Relaxed surfaces of SNaFLi2 (P63/mmc)

Miller indices refer to the conventional cell with roughly a = 4.0 Å, c = 11.1 Å. A slab's termination, or an adsorbate's site, needn't be the most stable one. Unless it was free, the lattice is the bulk crystal's, which may come from another functional.

A (10-10) slab (6 F, 12 Li, 6 Na and 6 S atoms), relaxed in r2SCAN+rVV10:
30
Lattice="3.9786 0 0 0 11.0063 0 0 0 24.0083" pbc="T T F"
Li 0 6.431 7.602
F 0 8.255 7.606
Li 0 10.079 7.602
S 1.989 0.02 8.523
Na 1.989 2.752 8.55
S 1.989 5.483 8.523
Na 1.989 8.255 8.624
Li 0 0.858 9.705
F 0 2.752 9.696
Li 0 4.645 9.705
Li 1.989 6.343 10.847
Li 1.989 10.166 10.847
F 1.989 8.255 10.882
S 0 0 12.004
Na 0 2.752 11.997
S 0 5.503 12.004
Na 0 8.255 12.011
F 1.989 2.752 13.127
Li 1.989 0.84 13.161
Li 1.989 4.663 13.161
Li 0 6.361 14.303
F 0 8.255 14.312
Li 0 10.148 14.303
Na 1.989 2.752 15.385
S 1.989 5.523 15.486
Na 1.989 8.255 15.458
S 1.989 10.987 15.486
Li 0 0.928 16.407
F 0 2.752 16.403
Li 0 4.575 16.407

A (0001) slab (2 F, 4 Li, 2 Na and 2 S atoms), relaxed in r2SCAN+rVV10 with the first 4 atoms held:
10
Lattice="3.9786 0 0 -1.9893 3.4456 0 0 0 23.9271" pbc="T T F"
Na 0 0 11.014
F 0 2.297 11.014
Li 0 2.297 12.913
S 0 0 13.766
Li 1.989 1.149 7.553
S 0 0 8.243
Li 0 2.297 9.122
Li 1.989 1.149 14.624
Na 0 0 16.511
F 1.989 1.149 16.514

A (21-30) slab (16 F, 32 Li, 16 Na and 16 S atoms), relaxed in r2SCAN+rVV10:
80
Lattice="10.5265 0 0 0 11.0063 0 0 0 24.8044" pbc="T T F"
Li 0.847 6.432 7.584
F 0.848 8.255 7.573
Li 0.847 10.078 7.584
Na 2.865 2.752 7.703
S 2.986 5.506 7.831
Na 3.115 8.255 7.753
S 2.986 11.003 7.831
Li 4.981 0.965 8.465
F 5.048 2.752 8.467
Li 4.981 4.538 8.465
Li 7.645 6.463 8.956
F 7.593 8.255 8.961
Li 7.645 10.047 8.956
S 9.77 0.02 9.113
Na 9.77 2.752 9.116
S 9.77 5.483 9.113
Na 9.85 8.255 9.197
Li 1.519 0.859 9.565
F 1.475 2.752 9.564
Li 1.519 4.644 9.565
Li 3.686 6.373 9.979
F 3.736 8.255 10.014
Li 3.686 10.136 9.979
S 6.016 0.002 10.418
S 6.016 5.501 10.418
Na 6.045 2.752 10.488
Na 5.938 8.255 10.502
Li 8.309 0.867 10.882
F 8.29 2.752 10.883
Li 8.309 4.636 10.882
Li -0.001 6.343 11.306
F 0.006 8.255 11.341
Li -0.001 10.166 11.306
Na 2.248 2.752 11.728
Na 2.238 8.255 11.748
S 2.257 0 11.764
S 2.257 5.503 11.764
Li 4.493 0.848 12.18
F 4.525 2.752 12.183
Li 4.493 4.655 12.18
Li 6.785 6.351 12.625
F 6.753 8.255 12.621
Li 6.785 10.158 12.625
S 9.021 0 13.041
S 9.021 5.504 13.041
Na 9.041 2.752 13.056
Na 9.031 8.255 13.076
Li 0.753 0.84 13.498
F 0.746 2.752 13.464
Li 0.753 4.663 13.498
Li 2.969 6.371 13.922
F 2.989 8.255 13.921
Li 2.969 10.139 13.922
Na 5.341 2.752 14.303
Na 5.233 8.255 14.316
S 5.263 5.505 14.386
S 5.263 11.004 14.386
Li 7.592 0.87 14.825
F 7.542 2.752 14.791
Li 7.592 4.633 14.825
Li 9.76 6.363 15.24
F 9.804 8.255 15.24
Li 9.76 10.147 15.24
Na 1.428 2.752 15.608
S 1.508 5.523 15.691
Na 1.508 8.255 15.688
S 1.508 10.987 15.691
Li 3.633 0.959 15.848
F 3.686 2.752 15.843
Li 3.633 4.544 15.848
Li 6.297 6.468 16.34
F 6.231 8.255 16.338
Li 6.297 10.041 16.34
S 8.293 0.003 16.974
S 8.293 5.5 16.974
Na 8.163 2.752 17.052
Na 8.413 8.255 17.101
Li 10.431 0.928 17.22
F 10.43 2.752 17.232
Li 10.431 4.575 17.22

A (11-20) slab (12 F, 24 Li, 12 Na and 12 S atoms), relaxed in r2SCAN+rVV10:
60
Lattice="6.8912 0 0 0 11.0063 0 0 0 24.7666" pbc="T T F"
Na 6.744 2.752 7.292
Na 0.147 8.255 7.292
S 0 0 7.405
S 0 5.503 7.405
Li 2.088 0.963 7.638
F 2.14 2.752 7.626
Li 2.088 4.54 7.638
Li 4.803 6.466 7.638
F 4.751 8.255 7.626
Li 4.803 10.043 7.638
S 3.446 0 9.363
Li 5.795 0.869 9.388
Na 3.487 2.752 9.447
F 5.752 2.752 9.405
Li 5.795 4.634 9.388
S 3.446 5.503 9.363
Li 1.096 6.372 9.388
F 1.139 8.255 9.405
Na 3.404 8.255 9.447
Li 1.096 10.137 9.388
S 0 0 11.409
Li 2.291 0.849 11.379
Na 0.008 2.752 11.387
F 2.304 2.752 11.391
Li 2.291 4.655 11.379
S 0 5.503 11.409
Li 4.601 6.352 11.379
F 4.587 8.255 11.391
Na 6.883 8.255 11.387
Li 4.601 10.158 11.379
S 3.446 0 13.358
Li 5.736 0.849 13.388
Na 3.454 2.752 13.379
F 5.75 2.752 13.375
Li 5.736 4.655 13.388
S 3.446 5.503 13.358
Li 1.155 6.352 13.388
F 1.142 8.255 13.375
Na 3.437 8.255 13.379
Li 1.155 10.158 13.388
Na 0.041 2.752 15.32
Na 6.85 8.255 15.32
S 0 0 15.403
Li 2.35 0.869 15.378
F 2.306 2.752 15.362
Li 2.35 4.634 15.378
S 0 5.503 15.403
Li 4.542 6.372 15.378
F 4.585 8.255 15.362
Li 4.542 10.137 15.378
Li 5.534 0.963 17.129
F 5.586 2.752 17.14
Li 5.534 4.54 17.129
Li 1.357 6.466 17.129
F 1.305 8.255 17.14
Li 1.357 10.043 17.129
S 3.446 0 17.362
S 3.446 5.503 17.362
Na 3.299 2.752 17.475
Na 3.593 8.255 17.475

A (0001) slab (4 F, 8 Li, 4 Na and 4 S atoms), relaxed in r2SCAN+rVV10:
20
Lattice="3.9786 0 0 0 6.8912 0 0 0 25.8263" pbc="T T F"
F 1.989 5.926 7.387
Na 0 6.523 7.354
Li 1.989 5.693 9.205
Li 0 2.367 9.589
S 0 0.037 10.112
S 1.989 3.466 10.186
Li 1.989 1.135 11.001
Li 0 4.658 11.029
Na 0 0.029 12.905
F 1.989 1.175 12.902
Na 1.989 3.475 12.921
F 0 4.621 12.924
Li 1.989 1.213 14.798
Li 0 4.58 14.825
S 0 0.021 15.64
S 1.989 3.482 15.714
Li 1.989 5.812 16.237
Li 0 2.247 16.621
F 0 2.481 18.439
Na 1.989 3.078 18.472

A (10-10) slab (10 F, 20 Li, 10 Na and 10 S atoms), relaxed in r2SCAN+rVV10 with the first 16 atoms held:
50
Lattice="3.9786 0 0 0 11.0063 0 0 0 30.8994" pbc="T T F"
Li 1.989 0.852 13.153
F 1.989 2.752 13.153
Li 1.989 4.651 13.153
Li 0 6.356 14.301
F 0 8.255 14.301
Li 0 10.154 14.301
S 1.989 0 15.45
Na 1.989 2.752 15.45
S 1.989 5.503 15.45
Na 1.989 8.255 15.45
Li 0 0.852 16.598
F 0 2.752 16.598
Li 0 4.651 16.598
Li 1.989 6.356 17.747
F 1.989 8.255 17.747
Li 1.989 10.154 17.747
Li 0 6.43 7.602
F 0 8.255 7.605
Li 0 10.079 7.602
S 1.989 0.021 8.522
S 1.989 5.483 8.522
Na 1.989 2.752 8.551
Na 1.989 8.255 8.624
Li 0 0.858 9.704
F 0 2.752 9.698
Li 0 4.645 9.704
Li 1.989 6.343 10.847
Li 1.989 10.166 10.847
F 1.989 8.255 10.881
S 0 0.003 12.002
Na 0 2.752 12.001
S 0 5.501 12.002
Na 0 8.255 12.011
Na 0 2.752 18.889
S 0 5.506 18.898
Na 0 8.255 18.898
S 0 11.004 18.898
F 1.989 2.752 20.019
Li 1.989 0.84 20.053
Li 1.989 4.663 20.053
Li 0 6.361 21.195
F 0 8.255 21.201
Li 0 10.148 21.195
Na 1.989 2.752 22.276
Na 1.989 8.255 22.349
S 1.989 5.524 22.378
S 1.989 10.986 22.378
Li 0 0.927 23.298
F 0 2.752 23.294
Li 0 4.576 23.298
